Cubic Mg6ZrO8 from first principles

This crystal was built from Mg6ZrS8 (Fm-3m; itself a constructed crystal) by replacing S by O.

Method
r2SCAN: meta-GGA DFT (VASP), gave the structure
G0W0@HSE06: many-body GW (VASP), at the r2SCAN geometry

Computing times, on virtual CPUs of a shared AMD EPYC server
Method | k-points | One run
r2SCAN (VASP) | 5×5×5 | 2.5 min on 1 CPU
HSE06 (VASP) | 3×3×3 | 26 min on 2 CPUs
G0W0@HSE06 (VASP) | 2×2×2 | 20 min on 16 CPUs
evGW@r2SCAN (VASP) | 2×2×2 | 16 min on 16 CPUs
G0W0+BSE (VASP) | 4×4×4 | 9.3 min on 16 CPUs
One run is the wall time to compute the 15-atom cell from scratch, at fixed geometry with those k-points, plus any analysis of its bands, orbitals and charges, which differs between methods. Semilocal runs correct the energies, forces and stresses of HSE06 (VASP) for a coarse k-mesh, and a single run's time leaves them out. The time of a method with +BSE in its name includes its semilocal bands and screening, but not the run whose gap it borrows.

The G0W0@HSE06 gap is rough, as its basis and k-mesh aren't fully converged. For the thermal conductivity, force constants were fitted to randomly displaced supercells, with k-meshes of their own, for the phonons' Boltzmann equation with three-phonon, four-phonon and isotope scattering. The crystal is perfect, ordered and at its 0 K volume, and conduction and scattering by electrons are left out. With r2SCAN or PBEsol, half of about 90 measured crystals came within a fifth and nine in ten within a factor of 2, not counting the softest and most anharmonic, for which no value is given. Heat that tunnels between modes is added, by Wigner's formula. Where no program gave Born charges under r2SCAN, PBEsol's were used, which in eleven tests changed a value by up to 4%. A learned potential lacks long-range dipole forces, and is typically 10 to 25% from DFT.

Structure
{"space_group": "Fm-3m (No. 225)", "abc_angstrom": [8.561, 8.561, 8.561], "angles": [90, 90, 90], "sites": [["Mg", "24d", 0, 0.25, 0.25], ["O", "8c", 0.25, 0.25, 0.25], ["O", "24e", 0, 0, 0.2408], ["Zr", "4a", 0, 0, 0]]}

Stability
At 0 K, r2SCAN finds no imaginary vibration at the zone centre.

Properties
Property | Method and value
Band gap (eV) | r2SCAN gives 5.32, G0W0@HSE06 gives 7.42
Formation energy (eV/atom) | r2SCAN gives −3.048
Volume per atom (Å³) | r2SCAN gives 10.46
Mean lattice thermal conductivity at 300 K (W/(m K)) | r2SCAN gives 9.20

In r2SCAN the gap is indirect; the valence edge is mainly O p; the conduction edge is mainly Mg s and O s. evGW@r2SCAN tends to overestimate gaps. The self-consistent evGW@r2SCAN in the program VASP gives a band gap of 7.76 eV. The machine-learned potential PET-OMAD-S+D3(BJ) disagrees on the mean lattice thermal conductivity at 300 K, giving 11.75 W/(m K). Excitons were added by the Bethe-Salpeter equation (G0W0+BSE, in VASP), on r2SCAN bands moved rigidly to the gap of G0W0@HSE06. In tests, such excitons' binding energies lay 10 to 90% above those of published calculations. The ions are held still. In a polar crystal their screening weakens the real binding, at times severalfold if it is well under 1 eV. The equation's k-mesh and limited bands can put its refractive index 5% off, or 10% near the absorption edge. Too narrow a borrowed gap puts the excitons too low by as much, and an index too high. In G0W0+BSE, the lowest direct exciton's binding energy is 1.84 eV, the lowest bright exciton's energy is 5.76 eV and the mean refractive index at 589 nm is 1.79. The binding energy counts from the smallest direct gap, and that exciton is dark or weak.